Relaxed point defects in KAgNaSbS4 (I-4)

Each is one defect in a periodic cell, named by the atoms that it adds and removes. Nearby atoms may have rearranged, and its site needn't be the most stable one. Unless it was free, the lattice is the bulk crystal's, which may come from another functional.

One S vacancy (Ag6K6Na6S23Sb6, charge +2), loosely relaxed in r2SCAN+rVV10:
47
Lattice="-7.0624 0 8.217 -7.0624 0 -8.217 -3.5312 -10.5936 -4.1085" pbc="T T T"
Sb -10.314 -10.366 -8.329
K -7.114 -0.234 -8.187
S -11.992 -9.267 -6.952
S -9.212 -4.86 -6.979
Ag -14.018 -10.59 -6.307
Ag -7.183 -3.556 -6.206
Na -10.725 -7.027 -5.847
S -8.278 -8.538 -5.661
S -5.743 -5.597 -5.438
S -13.01 -5.511 -5.239
S -8.186 -1.631 -4.915
Sb -7.015 -7.138 -4.202
K -10.415 -10.523 -4.053
K -10.586 -3.589 -4.144
K -3.643 -3.452 -4.099
Sb -14.19 -7.137 -4.002
S -5.591 -8.5 -2.884
S -8.556 -5.901 -2.934
S -12.652 -8.388 -2.729
S -15.721 -5.944 -2.637
S -5.54 -1.171 -2.611
Ag -3.854 -6.822 -2.411
Na -7.229 -3.392 -2.401
Ag -10.65 -7.005 -1.964
Ag -3.455 -0.055 -2.001
S -11.896 -4.887 -1.438
S -2.224 -2.138 -1.401
S -5.042 -4.834 -1.32
S -9.33 -9.038 -1.18
S -9.282 -1.949 -1.094
K -13.995 -6.964 -0.018
K -7.043 -7.001 0.038
Sb -10.641 -3.543 0.021
Sb -3.616 -3.504 -0.02
Sb -10.586 -10.57 0.078
Na -10.295 -0.24 1.18
S -9.141 -4.833 1.294
S -12.114 -2.303 1.395
S -4.924 -2.164 1.397
S -12.005 -9.33 1.529
Ag -7.091 -3.413 1.893
Na -10.498 -7.083 2.251
Na -3.428 -0.054 2.663
S -8.39 -1.444 2.935
S -8.363 -8.703 2.97
Na -7.094 -3.616 5.411
S -5.51 -1.301 5.386

One S vacancy (Ag6K6Na6S23Sb6), loosely relaxed in r2SCAN+rVV10:
47
Lattice="-7.0624 0 8.217 -7.0624 0 -8.217 -3.5312 -10.5936 -4.1085" pbc="T T T"
Sb -10.383 -10.371 -8.502
K -7.202 -0.21 -8.207
S -12 -9.255 -7.042
S -9.245 -4.975 -6.945
Ag -7.213 -3.588 -6.125
Na -10.708 -7.109 -5.885
S -8.299 -8.487 -5.422
S -5.725 -5.563 -5.325
S -15.438 -8.722 -5.201
S -12.986 -5.574 -5.243
S -8.341 -1.543 -5.169
Sb -7.033 -7.063 -4.074
K -10.6 -3.587 -4.092
K -3.595 -3.369 -4.074
Sb -14.179 -7.164 -3.978
S -5.547 -8.422 -2.811
S -5.591 -1.134 -2.841
S -12.623 -8.416 -2.734
S -8.459 -5.768 -2.723
S -15.656 -5.95 -2.572
Na -7.189 -3.286 -2.588
Na -14.148 -3.597 -2.391
Ag -3.82 -6.731 -2.321
Ag -10.462 -0.018 -2.283
Ag -3.457 -0.031 -2.234
Ag -10.583 -7.016 -2.035
S -9.259 -9.095 -1.297
S -11.921 -4.96 -1.328
S -5.08 -4.779 -1.286
S -2.204 -2.179 -1.324
S -9.297 -2.03 -1.137
K -6.844 -0.038 -0.06
Sb -10.571 -10.554 -0.011
Sb -3.566 -3.539 0.018
K -14.015 -7.052 0.088
K -7.05 -7.003 0.082
Sb -10.636 -3.569 0.061
Na -10.309 -0.238 1.058
S -11.978 -9.285 1.382
S -9.18 -4.86 1.386
S -12.118 -2.287 1.366
S -4.909 -2.224 1.434
Ag -7.081 -3.457 1.996
Na -10.547 -7.108 2.33
Na -3.45 -0.021 2.48
S -8.384 -1.404 2.821
S -5.562 -1.287 5.373

One S vacancy (Ag6K6Na6S23Sb6, charge +1, atomic moments summing to 0.7 μB), loosely relaxed in r2SCAN+rVV10:
47
Lattice="-7.0624 0 8.217 -7.0624 0 -8.217 -3.5312 -10.5936 -4.1085" pbc="T T T"
Sb -10.313 -10.35 -8.401
K -7.139 -0.239 -8.187
S -11.979 -9.232 -7.026
S -9.226 -4.898 -6.993
Ag -13.972 -10.588 -6.32
Ag -7.192 -3.582 -6.17
Na -10.726 -7.037 -5.904
S -8.306 -8.532 -5.569
S -5.732 -5.613 -5.413
S -13.005 -5.53 -5.204
S -8.226 -1.582 -5.006
Sb -7.007 -7.131 -4.157
K -10.431 -10.562 -4.085
K -10.58 -3.585 -4.109
K -3.634 -3.444 -4.097
Sb -14.201 -7.157 -3.98
S -8.508 -5.87 -2.869
S -5.58 -8.492 -2.841
S -12.665 -8.414 -2.717
Na -14.135 -3.622 -2.7
S -5.579 -1.173 -2.671
S -15.703 -5.95 -2.594
Na -7.227 -3.359 -2.466
Ag -3.844 -6.809 -2.373
Ag -3.472 -0.054 -2.069
Ag -10.637 -7.016 -1.997
S -11.907 -4.919 -1.378
S -2.224 -2.149 -1.393
S -5.065 -4.81 -1.321
S -9.311 -9.07 -1.212
S -9.285 -1.999 -1.101
K -14 -7.001 0.019
Sb -3.611 -3.512 -0.014
Sb -10.584 -10.579 0.055
K -7.056 -6.996 0.06
Sb -10.636 -3.558 0.051
Na -10.308 -0.256 1.128
S -9.153 -4.845 1.35
S -12.111 -2.298 1.394
S -4.917 -2.179 1.413
S -12.007 -9.318 1.479
Ag -7.084 -3.422 1.944
Na -10.507 -7.099 2.244
Na -3.43 -0.044 2.67
S -8.403 -1.432 2.9
S -8.373 -8.704 2.98
S -5.528 -1.291 5.395
